Relaxed structures from a DFT study of the reaction O-H* + O-GaEt2* → (O)2GaEt* + C2H6 (later ligand exchange; following O-H* + GaEt3 → O-GaEt2* + C2H6; the grafted Ga is bonded to one O and one OH of the surface) on hydroxylated α-Al2O3(0001), with 15.3 bridging OH per nm²

They can include metastable forms and reference structures, such as a clean host or a free molecule. Learned potentials proposed many of the starting structures, and made any amorphous part.

A slab (Al49C2GaH24O84), relaxed in r2SCAN+rVV10 with the first 35 atoms held:
160
Lattice="12.5758 0 0 -6.2879 10.891 0 0 0 27.5" pbc="T T F"
Al 0.001 0 6
Al 8.085 1.556 6
Al 3.594 3.112 6
Al -0.897 4.668 6
Al 7.187 6.224 6
Al 2.696 7.78 6
Al -1.796 9.335 6
O 11.002 0.59 6.137
O 1.299 1.069 6.137
O 3.871 1.453 6.137
O 6.511 2.146 6.137
O 9.383 2.625 6.137
O -0.621 3.009 6.137
O 2.019 3.702 6.137
O 4.892 4.181 6.137
O 7.464 4.565 6.137
O -2.472 5.258 6.137
O 0.401 5.737 6.137
O 2.972 6.121 6.137
O 5.612 6.814 6.137
O -4.091 7.293 6.137
O -1.519 7.677 6.137
O 1.121 8.369 6.137
O 3.994 8.848 6.137
O 6.565 9.233 6.137
O -3.37 9.925 6.137
O -0.498 10.404 6.137
O 2.074 10.789 6.137
Al 5.391 1.038 7.002
Al 0.899 2.594 7.002
Al 8.984 4.149 7.002
Al 4.492 5.705 7.002
Al 0.001 7.261 7.002
Al -4.491 8.817 7.002
Al 3.594 10.373 7.002
Al 2.694 0.52 7.28
Al 10.781 2.076 7.28
Al 6.288 3.632 7.28
Al 1.796 5.188 7.283
Al -2.694 6.74 7.281
Al 5.39 8.297 7.28
Al 0.9 9.853 7.279
O 4.277 0.066 8.286
O 6.787 0.558 8.281
O 9.6 0.933 8.274
O -0.215 1.621 8.278
O 2.297 2.115 8.281
O 5.102 2.487 8.281
O 7.867 3.176 8.279
O 10.383 3.67 8.278
O 0.613 4.043 8.279
O 3.375 4.734 8.278
O 5.89 5.226 8.275
O 8.699 5.599 8.277
O -1.117 6.293 8.284
O 1.396 6.785 8.277
O 4.209 7.157 8.276
O 6.973 7.843 8.281
O -3.091 8.336 8.28
O -0.288 8.716 8.276
O 2.481 9.401 8.278
O 4.995 9.894 8.276
O -4.773 10.267 8.278
Al 0.005 0.001 9.145
Al 8.09 1.557 9.143
Al 3.587 3.118 9.15
Al -1.794 9.33 9.141
Al -0.896 4.669 9.162
Al 7.188 6.217 9.153
Al 2.696 7.775 9.156
Al 5.382 1.044 9.61
Al 0.896 2.606 9.615
Al 8.984 4.151 9.611
Al 4.485 5.709 9.613
Al -0.002 7.252 9.618
Al -4.495 8.804 9.612
Al 3.599 10.366 9.601
O 8.37 0.132 10.447
O 11.184 0.47 10.463
O 1.104 0.966 10.469
O 3.86 1.677 10.473
O 6.691 2.03 10.471
O 9.195 2.519 10.464
O -0.625 3.216 10.471
O 2.195 3.598 10.483
O 4.71 4.072 10.454
O 7.461 4.782 10.461
O -2.288 5.135 10.466
O 0.207 5.623 10.463
O 2.971 6.352 10.454
O 5.802 6.696 10.462
O 8.308 7.179 10.471
O -1.513 7.914 10.485
O 1.29 8.285 10.45
O 3.807 8.743 10.463
O 6.563 9.448 10.461
O -3.191 9.822 10.458
O -0.683 10.304 10.487
Al 0.934 9.873 11.331
Al 2.679 0.525 11.375
Al 10.781 2.063 11.383
Al 6.288 3.63 11.385
Al -2.673 6.718 11.419
Al 5.389 8.28 11.39
Al 1.793 5.239 11.455
Al 8.063 1.585 11.715
Al 3.577 3.154 11.706
Al -0.922 4.673 11.739
Al 7.167 6.239 11.724
Al 2.682 7.788 11.736
Al -1.85 9.361 11.697
Al 6.249 10.873 11.712
O 4.234 7.311 12.546
O 6.955 0.422 12.616
H 4.787 0.643 12.635
O 9.597 1.087 12.565
O -0.434 1.494 12.64
H 0.389 1.997 12.623
O 2.399 2.045 12.621
O 5.102 2.639 12.567
O 7.657 3.092 12.629
O 10.537 3.519 12.613
O 3.177 4.643 12.616
O 6.039 5.102 12.606
O 8.694 5.751 12.571
O -1.337 6.188 12.614
O 1.577 6.705 12.576
O 6.77 7.762 12.625
O -2.968 8.237 12.592
H 7.532 8.365 12.631
O 2.265 9.332 12.603
O 5.128 9.758 12.605
H 3.023 9.941 12.636
O -4.77 10.446 12.559
O -2.23 10.888 12.625
H 8.405 3.713 12.65
O 0.608 4.35 12.659
H 3.885 5.3 12.697
O -0.313 8.915 12.689
H 1.055 3.581 13.016
H 7.45 0.136 13.39
H -1.637 3.268 13.448
H 6.434 4.825 13.436
Ga 0.043 7.051 13.436
H -0.253 9.531 13.428
H 5.498 9.467 13.441
H 9.762 1.375 13.463
H 2.79 1.762 13.452
H 5.255 2.934 13.465
H 8.906 5.947 13.482
H 4.364 7.478 13.478
H -2.707 8.022 13.49
H -4.607 10.663 13.476
H -1.78 8.766 15.326
C -0.114 7.343 15.365
H -2.273 7.078 15.495
H 0.643 8.07 15.676
C -1.51 7.808 15.784
H 0.14 6.409 15.873
H -1.602 7.946 16.866

A slab (Al49C2GaH24O84), relaxed in r2SCAN+rVV10 with the first 35 atoms held:
160
Lattice="12.5758 0 0 -6.2879 10.891 0 0 0 27.5" pbc="T T F"
Al 0.001 0 6
Al 8.085 1.556 6
Al 3.594 3.112 6
Al -0.897 4.668 6
Al 7.187 6.224 6
Al 2.696 7.78 6
Al -1.796 9.335 6
O 11.002 0.59 6.137
O 1.299 1.069 6.137
O 3.871 1.453 6.137
O 6.511 2.146 6.137
O 9.383 2.625 6.137
O -0.621 3.009 6.137
O 2.019 3.702 6.137
O 4.892 4.181 6.137
O 7.464 4.565 6.137
O -2.472 5.258 6.137
O 0.401 5.737 6.137
O 2.972 6.121 6.137
O 5.612 6.814 6.137
O -4.091 7.293 6.137
O -1.519 7.677 6.137
O 1.121 8.369 6.137
O 3.994 8.848 6.137
O 6.565 9.233 6.137
O -3.37 9.925 6.137
O -0.498 10.404 6.137
O 2.074 10.789 6.137
Al 5.391 1.038 7.002
Al 0.899 2.594 7.002
Al 8.984 4.149 7.002
Al 4.492 5.705 7.002
Al 0.001 7.261 7.002
Al -4.491 8.817 7.002
Al 3.594 10.373 7.002
Al 2.694 0.52 7.281
Al 10.781 2.077 7.28
Al 6.288 3.632 7.281
Al 1.796 5.188 7.284
Al -2.694 6.74 7.281
Al 5.39 8.297 7.28
Al 0.9 9.853 7.279
O 4.276 0.066 8.286
O 6.787 0.558 8.281
O 9.6 0.933 8.275
O -0.215 1.621 8.279
O 2.297 2.115 8.281
O 5.102 2.487 8.282
O 7.867 3.176 8.279
O 10.383 3.67 8.278
O 0.613 4.043 8.279
O 3.375 4.734 8.278
O 5.89 5.226 8.275
O 8.699 5.599 8.277
O -1.117 6.293 8.284
O 1.396 6.785 8.277
O 4.209 7.157 8.276
O 6.973 7.843 8.282
O -3.091 8.336 8.28
O -0.288 8.716 8.276
O 2.481 9.401 8.278
O 4.995 9.894 8.276
O -4.773 10.267 8.279
Al 0.005 0.001 9.145
Al 8.09 1.557 9.143
Al -1.794 9.33 9.14
Al 3.587 3.118 9.15
Al -0.896 4.668 9.162
Al 7.188 6.216 9.153
Al 2.696 7.776 9.155
Al 5.382 1.045 9.61
Al 0.896 2.606 9.616
Al 8.984 4.151 9.612
Al 4.485 5.709 9.613
Al -0.002 7.252 9.617
Al -4.495 8.804 9.612
Al 3.599 10.366 9.601
O 8.37 0.132 10.448
O 1.291 8.286 10.448
O 11.184 0.47 10.463
O 1.104 0.966 10.469
O 3.86 1.678 10.473
O 6.691 2.03 10.47
O 9.195 2.519 10.465
O -0.625 3.216 10.471
O 2.194 3.599 10.483
O 4.71 4.072 10.455
O 7.461 4.782 10.461
O -2.288 5.135 10.466
O 0.206 5.622 10.463
O 2.971 6.352 10.454
O 5.802 6.696 10.462
O 8.309 7.18 10.472
O -1.514 7.913 10.484
O 3.807 8.743 10.463
O 6.563 9.448 10.462
O -3.192 9.821 10.459
O -0.683 10.304 10.485
Al 0.933 9.872 11.331
Al 2.679 0.526 11.376
Al 10.78 2.063 11.383
Al 6.287 3.63 11.386
Al -2.673 6.717 11.416
Al 5.388 8.281 11.39
Al 1.792 5.24 11.456
Al 8.062 1.583 11.715
Al 3.577 3.155 11.707
Al -0.922 4.673 11.739
Al 7.167 6.239 11.724
Al 2.681 7.788 11.736
Al -1.849 9.362 11.697
Al 6.249 10.873 11.712
O 4.233 7.311 12.546
O 6.95 0.423 12.613
H 4.789 0.642 12.635
O 9.597 1.086 12.565
O -0.434 1.493 12.64
H 0.388 1.997 12.624
O 2.4 2.045 12.621
O 5.102 2.64 12.567
O 7.657 3.091 12.63
O 10.536 3.519 12.613
H 8.406 3.711 12.649
O 3.176 4.644 12.618
O 6.04 5.102 12.607
O 8.696 5.752 12.569
O -1.337 6.188 12.616
O 1.574 6.707 12.573
O 6.77 7.762 12.626
O -2.962 8.237 12.6
H 7.531 8.366 12.633
O 2.265 9.332 12.603
O 5.128 9.759 12.605
H 3.021 9.943 12.637
O -4.769 10.445 12.559
O -2.229 10.889 12.624
O 0.607 4.35 12.66
H 3.884 5.3 12.699
O -0.31 8.914 12.68
H 1.055 3.581 13.017
H 7.428 0.142 13.4
H -1.639 3.269 13.449
H 6.434 4.824 13.437
Ga 0.039 7.057 13.436
H -0.246 9.523 13.426
H 5.499 9.467 13.441
H 9.762 1.371 13.464
H 2.79 1.762 13.453
H 5.255 2.932 13.466
H 8.911 5.933 13.482
H 4.365 7.48 13.478
H -2.677 8.002 13.484
H -4.603 10.659 13.476
H 1.096 9.249 15.335
C -0.003 7.364 15.374
H -0.658 9.453 15.459
H 0.801 6.755 15.8
H -0.935 6.972 15.792
C 0.186 8.829 15.777
H 0.267 8.956 16.86

A slab (Al49C2GaH24O84), relaxed in r2SCAN+rVV10 with the first 35 atoms held:
160
Lattice="12.5758 0 0 -6.2879 10.891 0 0 0 27.5" pbc="T T F"
Al 0.001 0 6
Al 8.085 1.556 6
Al 3.594 3.112 6
Al -0.897 4.668 6
Al 7.187 6.224 6
Al 2.696 7.78 6
Al -1.796 9.335 6
O 11.002 0.59 6.137
O 1.299 1.069 6.137
O 3.871 1.453 6.137
O 6.511 2.146 6.137
O 9.383 2.625 6.137
O -0.621 3.009 6.137
O 2.019 3.702 6.137
O 4.892 4.181 6.137
O 7.464 4.565 6.137
O -2.472 5.258 6.137
O 0.401 5.737 6.137
O 2.972 6.121 6.137
O 5.612 6.814 6.137
O -4.091 7.293 6.137
O -1.519 7.677 6.137
O 1.121 8.369 6.137
O 3.994 8.848 6.137
O 6.565 9.233 6.137
O -3.37 9.925 6.137
O -0.498 10.404 6.137
O 2.074 10.789 6.137
Al 5.391 1.038 7.002
Al 0.899 2.594 7.002
Al 8.984 4.149 7.002
Al 4.492 5.705 7.002
Al 0.001 7.261 7.002
Al -4.491 8.817 7.002
Al 3.594 10.373 7.002
Al 2.694 0.52 7.28
Al 10.781 2.076 7.28
Al 6.288 3.632 7.28
Al 1.796 5.188 7.284
Al -2.694 6.74 7.281
Al 5.39 8.297 7.28
Al 0.9 9.853 7.279
O 4.277 0.066 8.286
O 6.787 0.558 8.282
O 9.6 0.934 8.274
O -0.215 1.621 8.278
O 2.297 2.115 8.281
O 5.102 2.486 8.281
O 7.867 3.176 8.278
O 10.383 3.671 8.278
O 0.613 4.043 8.279
O 3.375 4.734 8.278
O 5.89 5.226 8.275
O 8.699 5.599 8.277
O -1.117 6.293 8.284
O 1.396 6.785 8.277
O 4.209 7.157 8.275
O 6.973 7.843 8.282
O -3.091 8.336 8.281
O -0.288 8.716 8.276
O 2.481 9.401 8.278
O 4.995 9.894 8.276
O -4.773 10.267 8.279
Al 0.005 0.001 9.145
Al 8.09 1.557 9.143
Al -1.795 9.33 9.141
Al 3.587 3.118 9.15
Al -0.896 4.668 9.162
Al 7.188 6.217 9.153
Al 2.697 7.776 9.155
Al 5.382 1.045 9.61
Al 0.896 2.606 9.615
Al 8.983 4.151 9.611
Al 4.485 5.709 9.613
Al -0.002 7.252 9.618
Al -4.495 8.804 9.612
Al 3.599 10.366 9.601
O 8.37 0.132 10.447
O 1.29 8.286 10.449
O 11.184 0.47 10.463
O 1.104 0.966 10.469
O 3.86 1.677 10.473
O 6.691 2.03 10.47
O 9.195 2.519 10.464
O -0.625 3.216 10.471
O 2.194 3.598 10.483
O 4.71 4.072 10.455
O 7.461 4.782 10.461
O -2.289 5.136 10.466
O 0.205 5.622 10.463
O 2.972 6.352 10.453
O 5.802 6.696 10.463
O 8.308 7.18 10.472
O -1.513 7.913 10.486
O 3.807 8.743 10.462
O 6.563 9.448 10.462
O -3.191 9.821 10.459
O -0.682 10.304 10.488
Al 0.934 9.873 11.332
Al 2.679 0.525 11.376
Al 10.78 2.063 11.383
Al 6.288 3.63 11.386
Al -2.675 6.718 11.417
Al 5.388 8.281 11.391
Al 1.793 5.239 11.454
Al 8.063 1.585 11.714
Al 3.577 3.154 11.707
Al -0.923 4.673 11.738
Al 7.166 6.239 11.724
Al 2.681 7.787 11.735
Al -1.848 9.362 11.698
Al 6.249 10.873 11.712
O 4.232 7.312 12.548
O 6.954 0.422 12.615
H 4.788 0.643 12.634
O 9.597 1.087 12.566
O -0.433 1.495 12.639
H 0.389 1.999 12.621
O 2.4 2.045 12.621
O 5.102 2.639 12.567
O 7.657 3.092 12.629
O 10.536 3.519 12.613
H 8.405 3.713 12.649
O 3.177 4.643 12.617
O 6.039 5.102 12.606
O 8.694 5.752 12.569
O -1.34 6.188 12.617
O 1.575 6.705 12.569
O 6.769 7.763 12.626
O -2.964 8.237 12.599
H 7.53 8.367 12.634
O 2.266 9.332 12.601
O 5.127 9.759 12.604
H 3.025 9.941 12.635
O -4.77 10.446 12.559
O -2.229 10.889 12.624
O 0.607 4.351 12.658
H 3.885 5.3 12.698
O -0.312 8.913 12.691
H 1.052 3.586 13.025
H 7.445 0.139 13.393
H -1.638 3.27 13.449
H 6.43 4.827 13.438
Ga 0.041 7.046 13.436
H -0.255 9.524 13.435
H 5.494 9.47 13.443
H 9.76 1.379 13.463
H 2.791 1.761 13.452
H 5.257 2.93 13.466
H 8.909 5.933 13.482
H 4.357 7.486 13.48
H -2.682 8.005 13.485
H -4.607 10.663 13.476
C 0.073 7.323 15.374
H 1.787 8.677 15.371
H 2.207 6.992 15.598
H -0.68 8.069 15.659
H -0.231 6.393 15.863
C 1.463 7.751 15.854
H 1.499 7.905 16.936

A slab (Al49C2GaH24O84), relaxed in r2SCAN+rVV10 with the first 35 atoms held:
160
Lattice="12.5758 0 0 -6.2879 10.891 0 0 0 27.5" pbc="T T F"
Al 0.001 0 6
Al 8.085 1.556 6
Al 3.594 3.112 6
Al -0.897 4.668 6
Al 7.187 6.224 6
Al 2.696 7.78 6
Al -1.796 9.335 6
O 11.002 0.59 6.137
O 1.299 1.069 6.137
O 3.871 1.453 6.137
O 6.511 2.146 6.137
O 9.383 2.625 6.137
O -0.621 3.009 6.137
O 2.019 3.702 6.137
O 4.892 4.181 6.137
O 7.464 4.565 6.137
O -2.472 5.258 6.137
O 0.401 5.737 6.137
O 2.972 6.121 6.137
O 5.612 6.814 6.137
O -4.091 7.293 6.137
O -1.519 7.677 6.137
O 1.121 8.369 6.137
O 3.994 8.848 6.137
O 6.565 9.233 6.137
O -3.37 9.925 6.137
O -0.498 10.404 6.137
O 2.074 10.788 6.137
Al 5.39 1.038 7.002
Al 0.899 2.594 7.002
Al 8.984 4.149 7.002
Al 4.492 5.705 7.002
Al 0.001 7.261 7.002
Al -4.49 8.817 7.002
Al 3.594 10.373 7.002
Al 2.694 0.52 7.281
Al 10.781 2.076 7.28
Al 6.288 3.633 7.281
Al 1.796 5.188 7.284
Al -2.694 6.74 7.282
Al 5.39 8.297 7.28
Al 0.899 9.853 7.279
O 4.277 0.066 8.286
O 6.787 0.558 8.282
O 9.6 0.933 8.274
O -0.215 1.621 8.279
O 2.297 2.115 8.281
O 5.102 2.487 8.282
O 7.867 3.176 8.279
O 10.383 3.67 8.278
O 0.613 4.043 8.279
O 3.375 4.734 8.278
O 5.89 5.226 8.275
O 8.699 5.599 8.277
O -1.117 6.293 8.284
O 1.396 6.785 8.278
O 4.209 7.157 8.276
O 6.973 7.843 8.282
O -3.091 8.336 8.28
O -0.287 8.716 8.277
O 2.481 9.401 8.278
O 4.995 9.894 8.276
O -4.773 10.267 8.279
Al 0.005 0.001 9.145
Al 8.09 1.558 9.143
Al 3.587 3.118 9.15
Al -1.794 9.33 9.141
Al -0.896 4.669 9.163
Al 7.188 6.217 9.153
Al 2.696 7.776 9.156
Al 5.382 1.044 9.61
Al 0.896 2.606 9.616
Al 8.984 4.151 9.612
Al 4.485 5.709 9.613
Al -0.002 7.252 9.618
Al -4.495 8.804 9.612
Al 3.599 10.366 9.601
O 8.37 0.132 10.448
O 11.184 0.47 10.463
O 1.104 0.966 10.469
O 3.86 1.677 10.473
O 6.691 2.03 10.471
O 9.195 2.519 10.465
O -0.625 3.217 10.471
O 2.195 3.598 10.483
O 4.71 4.072 10.454
O 7.461 4.782 10.461
O -2.288 5.135 10.466
O 0.207 5.623 10.463
O 2.971 6.352 10.455
O 5.802 6.696 10.462
O 8.308 7.179 10.471
O -1.513 7.914 10.485
O 1.29 8.285 10.45
O 3.807 8.743 10.463
O 6.563 9.449 10.462
O -3.191 9.822 10.458
O -0.683 10.304 10.487
Al 0.934 9.873 11.331
Al 2.679 0.526 11.376
Al 10.78 2.063 11.383
Al 6.288 3.63 11.386
Al -2.673 6.718 11.419
Al 5.389 8.281 11.39
Al 1.793 5.239 11.455
Al 8.063 1.585 11.715
Al 3.578 3.154 11.706
Al -0.922 4.673 11.739
Al 7.167 6.239 11.724
Al 2.682 7.788 11.737
Al -1.85 9.361 11.698
Al 6.249 10.874 11.712
O 4.234 7.311 12.547
O 6.955 0.422 12.617
H 4.787 0.642 12.636
O 9.597 1.087 12.566
O -0.434 1.494 12.64
H 0.388 1.999 12.623
O 2.4 2.045 12.621
O 5.102 2.639 12.567
O 7.657 3.092 12.629
O 10.537 3.519 12.613
O 3.177 4.643 12.616
O 6.039 5.102 12.607
O 8.694 5.751 12.571
O -1.337 6.188 12.614
O 1.577 6.705 12.576
O 6.77 7.763 12.625
O -2.968 8.237 12.592
H 7.532 8.366 12.631
O 2.265 9.331 12.604
O 5.128 9.759 12.605
H 3.023 9.941 12.637
O -4.77 10.447 12.559
O -2.23 10.888 12.625
H 8.405 3.713 12.651
O 0.608 4.35 12.658
H 3.885 5.3 12.698
O -0.314 8.916 12.69
H 1.055 3.582 13.019
H 7.451 0.135 13.39
H -1.637 3.268 13.448
H 6.435 4.825 13.436
Ga 0.043 7.052 13.436
H -0.253 9.531 13.429
H 5.497 9.468 13.441
H 9.761 1.376 13.463
H 2.791 1.761 13.452
H 5.254 2.934 13.465
H 8.907 5.946 13.483
H 4.365 7.477 13.479
H -2.707 8.02 13.49
H -4.608 10.664 13.476
H -1.82 8.716 15.346
C -0.115 7.339 15.366
H -2.267 7.012 15.486
H 0.618 8.09 15.675
C -1.524 7.758 15.789
H 0.171 6.413 15.872
H -1.623 7.876 16.873

A slab (Al49C2GaH24O84), relaxed in r2SCAN+rVV10 with the first 35 atoms held:
160
Lattice="12.5758 0 0 -6.2879 10.891 0 0 0 27.5" pbc="T T F"
Al 0.001 0 6
Al 8.085 1.556 6
Al 3.594 3.112 6
Al -0.897 4.668 6
Al 7.187 6.224 6
Al 2.696 7.78 6
Al -1.796 9.335 6
O 11.002 0.59 6.137
O 1.299 1.069 6.137
O 3.871 1.453 6.137
O 6.511 2.146 6.137
O 9.383 2.625 6.137
O -0.621 3.009 6.137
O 2.019 3.702 6.137
O 4.892 4.181 6.137
O 7.464 4.565 6.137
O -2.472 5.258 6.137
O 0.401 5.737 6.137
O 2.972 6.121 6.137
O 5.612 6.814 6.137
O -4.091 7.293 6.137
O -1.519 7.677 6.137
O 1.121 8.369 6.137
O 3.994 8.848 6.137
O 6.565 9.233 6.137
O -3.37 9.925 6.137
O -0.498 10.404 6.137
O 2.074 10.789 6.137
Al 5.391 1.038 7.002
Al 0.899 2.594 7.002
Al 8.984 4.149 7.002
Al 4.492 5.705 7.002
Al 0.001 7.261 7.002
Al -4.491 8.817 7.002
Al 3.594 10.373 7.002
Al 2.694 0.517 7.282
Al 10.778 2.072 7.282
Al 6.29 3.629 7.28
Al 1.797 5.189 7.278
Al -2.693 6.744 7.28
Al 5.39 8.298 7.279
Al 0.899 9.855 7.281
O 4.271 0.071 8.286
O 6.785 0.562 8.28
O 9.597 0.935 8.28
O -0.219 1.619 8.287
O 2.293 2.113 8.284
O 5.103 2.489 8.284
O 7.87 3.175 8.282
O 10.386 3.666 8.285
O 0.61 4.04 8.28
O 3.377 4.726 8.274
O 5.895 5.223 8.276
O 8.705 5.596 8.278
O -1.116 6.29 8.28
O 1.398 6.784 8.276
O 4.215 7.159 8.266
O 6.975 7.842 8.278
O -3.091 8.341 8.276
O -0.287 8.716 8.276
O 2.478 9.405 8.275
O 4.991 9.894 8.276
O -4.778 10.269 8.282
Al 7.197 6.221 9.148
Al 8.084 1.552 9.154
Al 3.593 3.11 9.153
Al -0.9 4.669 9.15
Al 2.704 7.791 9.157
Al -1.797 9.337 9.153
Al 6.282 10.881 9.157
Al 5.381 1.045 9.619
Al 0.886 2.579 9.603
Al 8.984 4.143 9.617
Al 4.513 5.709 9.592
Al 0 7.275 9.607
Al -4.497 8.814 9.612
Al 3.584 10.368 9.618
O 0.208 5.611 10.447
O 2.992 6.355 10.398
O 8.353 0.127 10.462
O 11.18 0.47 10.475
O 1.096 0.958 10.478
O 3.852 1.694 10.482
O 6.684 2.043 10.475
O 9.199 2.519 10.475
O -0.602 3.217 10.507
O 2.179 3.599 10.465
O 4.692 4.084 10.469
O 7.468 4.786 10.464
O -2.276 5.134 10.472
O 5.811 6.694 10.456
O 8.319 7.183 10.459
O -1.517 7.905 10.461
O 1.305 8.262 10.454
O 3.797 8.742 10.464
O 6.552 9.441 10.461
O -3.189 9.814 10.468
O -0.692 10.306 10.471
Al 1.838 5.257 11.238
Al 2.679 0.52 11.371
Al 10.778 2.056 11.406
Al 6.28 3.64 11.398
Al -2.669 6.742 11.385
Al 5.367 8.26 11.406
Al 0.905 9.849 11.387
Al 8.053 1.581 11.728
Al 3.565 3.188 11.741
Al -0.908 4.67 11.735
Al 7.198 6.247 11.711
Al -1.819 9.374 11.73
Al 6.233 10.839 11.732
Al 2.663 7.776 11.771
O 1.527 6.627 12.543
O -4.769 10.436 12.548
O 4.037 0.018 12.625
O 6.926 0.449 12.606
O 9.592 1.1 12.573
O 2.359 2.05 12.616
O 5.084 2.674 12.591
O 7.646 3.103 12.633
O -2.023 3.538 12.623
O 3.115 4.666 12.617
O 6.04 5.142 12.588
O 8.734 5.763 12.566
O -1.28 6.208 12.612
H 4.405 6.382 12.644
H -0.505 6.801 12.609
O 4.218 7.334 12.592
O 6.79 7.759 12.607
O -2.924 8.222 12.619
H 7.533 8.382 12.615
O -0.281 8.892 12.563
O 2.259 9.317 12.629
O 5.097 9.726 12.592
H 4.794 0.629 12.655
O -0.46 1.447 12.682
H 1.04 3.402 12.705
H 8.391 3.727 12.663
H 3.031 9.907 12.66
H 0.397 1.877 12.765
O 0.602 4.266 12.775
H 7.308 0.16 13.438
H 2.734 1.743 13.447
H -2.505 7.931 13.433
H 5.339 9.363 13.446
H 9.761 1.335 13.485
H 5.259 2.963 13.486
H -1.641 3.285 13.466
H 6.359 4.907 13.461
H 8.876 6.043 13.47
H -0.068 9.075 13.477
H -4.562 10.521 13.477
Ga 1.94 5.39 13.82
H -0.195 6.624 15.514
C 1.702 5.567 15.732
H 1.202 7.684 15.651
C 0.769 6.75 16.015
H 1.286 4.636 16.124
H 2.671 5.709 16.213
H 0.577 6.864 17.085
